Relaxed structures: I4/mmm Ba2ZrO4(001) on F-43m GaSb(110)

3 cells of Ba2ZrO4(001) on 2 of GaSb(110), with [010] along [1-10]; the film is strained by +3.3% and −2.6% in the plane and +0.0% along its normal. The learned potential PET-MAD placed the film on the substrate, for up to three pairs of terminations. DFT then relaxed up to 6 Å on each side of the interface, with the rest of the substrate held and the rest of the film rigid, and the same atoms of each slab alone.

The interface (18 Ba, 22 Ga, 36 O, 22 Sb and 9 Zr atoms), relaxed in r2SCAN+rVV10:
107
Lattice="4.3202 0 0 0 12.2194 0 0 0 57.6" pbc="T T F"
Sb 2.155 1.736 7.284
Sb 2.155 7.846 7.284
Ga 4.313 0.458 8.063
Ga 4.313 6.568 8.063
Ga 2.165 3.026 9.621
Ga 2.165 9.136 9.621
Sb 0.003 4.568 9.749
Sb 0.003 10.677 9.749
Ga 0.003 0.015 11.892
Sb 2.163 1.552 11.856
Ga 0.003 6.124 11.892
Sb 2.163 7.662 11.856
Ga 2.16 3.055 14.038
Sb 0 4.582 14.038
Ga 2.16 9.165 14.038
Sb 0 10.692 14.038
Ga 0 0 16.198
Sb 2.16 1.527 16.198
Ga 0 6.11 16.198
Sb 2.16 7.637 16.198
Ga 2.16 3.055 18.358
Sb 0 4.582 18.358
Ga 2.16 9.165 18.358
Sb 0 10.692 18.358
Ga 0 0 20.518
Sb 2.16 1.527 20.518
Ga 0 6.11 20.518
Sb 2.16 7.637 20.518
Ga 2.16 3.055 22.678
Sb 0 4.582 22.678
Ga 2.16 9.165 22.678
Sb 0 10.692 22.678
Ga 4.315 0.005 24.829
Ga 4.316 6.12 24.837
Sb 2.155 1.533 24.853
Sb 2.156 7.66 24.861
Sb 4.311 4.537 26.985
Sb 4.31 10.712 27.015
Ga 2.151 2.997 27.07
Ga 2.15 9.164 27.056
Ga 4.305 6.492 28.725
Ga 4.308 0.472 28.751
Sb 2.144 7.822 29.342
Sb 2.147 1.799 29.468
O 4.186 2.062 32.737
O 4.197 6.137 32.699
Ba 2.266 4.123 32.791
O 4.205 10.303 32.76
Ba 2.243 0.042 32.851
Ba 2.225 8.24 32.879
Zr 0.011 2.099 34.792
O 2.102 2.099 34.79
O 4.208 4.133 34.797
Zr 0.01 6.164 34.773
O 2.106 6.169 34.771
O 4.234 8.207 34.779
O 2.108 10.247 34.819
Zr 0.008 10.251 34.822
O 4.217 0.064 34.874
Ba 2.163 0.076 36.804
Ba 2.165 4.133 36.787
Ba 2.165 8.196 36.8
O 4.252 2.123 36.936
O 4.26 6.176 36.909
O 4.254 10.212 36.946
O 2.148 0.061 39.401
O 2.148 4.135 39.401
O 2.148 8.208 39.401
Ba 4.309 2.098 39.537
Ba 4.309 6.171 39.537
Ba 4.309 10.244 39.537
Zr 2.148 0.061 41.52
O 4.309 0.061 41.52
O 2.148 2.098 41.52
Zr 2.148 4.135 41.52
O 4.309 4.135 41.52
O 2.148 6.171 41.52
Zr 2.148 8.208 41.52
O 4.309 8.208 41.52
O 2.148 10.244 41.52
Ba 4.309 2.098 43.502
Ba 4.309 6.171 43.502
Ba 4.309 10.244 43.502
O 2.148 0.061 43.639
O 2.148 4.135 43.639
O 2.148 8.208 43.639
O 4.302 2.107 46.094
O 4.302 6.18 46.094
O 4.302 10.253 46.094
Ba 2.145 0.062 46.237
Ba 2.145 4.135 46.237
Ba 2.145 8.208 46.237
O 4.28 0.065 48.215
Zr 4.309 2.101 48.242
O 4.28 4.138 48.215
Zr 4.309 6.174 48.242
O 4.28 8.212 48.215
Zr 4.309 10.247 48.242
O 2.136 2.099 48.253
O 2.136 6.172 48.253
O 2.136 10.245 48.253
Ba 2.153 0.065 50.181
Ba 2.153 4.138 50.181
Ba 2.153 8.211 50.181
O 4.295 2.103 50.302
O 4.295 6.176 50.302
O 4.295 10.249 50.302

The strained slab of I4/mmm Ba2ZrO4(001) alone (18 Ba, 36 O and 9 Zr atoms), relaxed in r2SCAN+rVV10:
63
Lattice="4.3202 0 0 0 12.2194 0 0 0 30.72" pbc="T T F"
O 4.142 2.1 6.574
O 4.142 6.174 6.574
O 4.142 10.247 6.574
Ba 2.271 0.063 6.677
Ba 2.271 4.136 6.677
Ba 2.271 8.21 6.677
Zr 0.003 2.1 8.635
O 2.084 2.1 8.63
O 4.19 4.137 8.65
Zr 0.003 6.173 8.635
O 2.084 6.173 8.63
Zr 0.003 10.246 8.636
O 2.084 10.247 8.629
O 4.19 0.063 8.651
O 4.19 8.21 8.651
Ba 2.159 0.064 10.638
Ba 2.158 4.136 10.638
Ba 2.159 8.209 10.638
O 4.227 2.101 10.768
O 4.227 6.173 10.768
O 4.227 10.247 10.768
O 2.139 0.062 13.239
O 2.139 4.135 13.239
O 2.139 8.208 13.239
Ba 4.3 2.099 13.375
Ba 4.3 6.172 13.375
Ba 4.3 10.245 13.375
Zr 2.139 0.062 15.358
O 4.3 0.062 15.358
O 2.139 2.099 15.358
Zr 2.139 4.135 15.358
O 4.3 4.135 15.358
O 2.139 6.172 15.358
Zr 2.139 8.208 15.358
O 4.3 8.208 15.358
O 2.139 10.245 15.358
Ba 4.3 2.099 17.341
Ba 4.3 6.172 17.341
Ba 4.3 10.245 17.341
O 2.139 0.062 17.477
O 2.139 4.135 17.477
O 2.139 8.208 17.477
O 4.293 2.107 19.932
O 4.293 6.18 19.932
O 4.293 10.254 19.932
Ba 2.136 0.063 20.075
Ba 2.136 4.136 20.075
Ba 2.136 8.209 20.075
O 4.271 0.066 22.053
O 2.127 2.1 22.091
Zr 4.3 2.101 22.08
O 4.271 4.139 22.053
O 2.127 6.173 22.091
Zr 4.3 6.174 22.08
O 4.271 8.212 22.053
O 2.127 10.246 22.091
Zr 4.3 10.248 22.08
Ba 2.144 0.066 24.019
Ba 2.144 4.139 24.019
Ba 2.144 8.212 24.019
O 4.286 2.103 24.14
O 4.286 6.176 24.14
O 4.286 10.249 24.14
